Relaxed crystal structures

ZrTi4C5 (I4/m), relaxed in r2SCAN:
{"group": "I4/m", "cell": {"a": 6.977, "c": 4.424}, "sites": [["Zr", "2a", 0, 0, 0], ["Ti", "8h", 0.1978, 0.4003, 0], ["C", "2b", 0, 0, 0.5], ["C", "8h", 0.3081, 0.102, 0]]}

Ti4BN2 (P-1), relaxed in r2SCAN:
{"group": "P-1", "cell": {"a": 4.265, "b": 4.28, "c": 17.143, "alpha": 93.69, "beta": 93.66, "gamma": 88.47}, "sites": [["Ti", "2i", 0.2639, 0.0139, 0.0558], ["Ti", "2i", 0.7677, 0.5174, 0.0695], ["Ti", "2i", 0.7965, 0.0465, 0.1854], ["Ti", "2i", 0.2977, 0.548, 0.1921], ["Ti", "2i", 0.3287, 0.0785, 0.3148], ["Ti", "2i", 0.8265, 0.5767, 0.3059], ["Ti", "2i", 0.8562, 0.1062, 0.4271], ["Ti", "2i", 0.3573, 0.6075, 0.4273], ["B", "2i", 0.3677, 0.1175, 0.4707], ["B", "2i", 0.868, 0.618, 0.4727], ["N", "2i", 0.7656, 0.0158, 0.0633], ["N", "2i", 0.7964, 0.5468, 0.1868], ["N", "2i", 0.8272, 0.0776, 0.3082], ["N", "2i", 0.3271, 0.577, 0.3088]]}
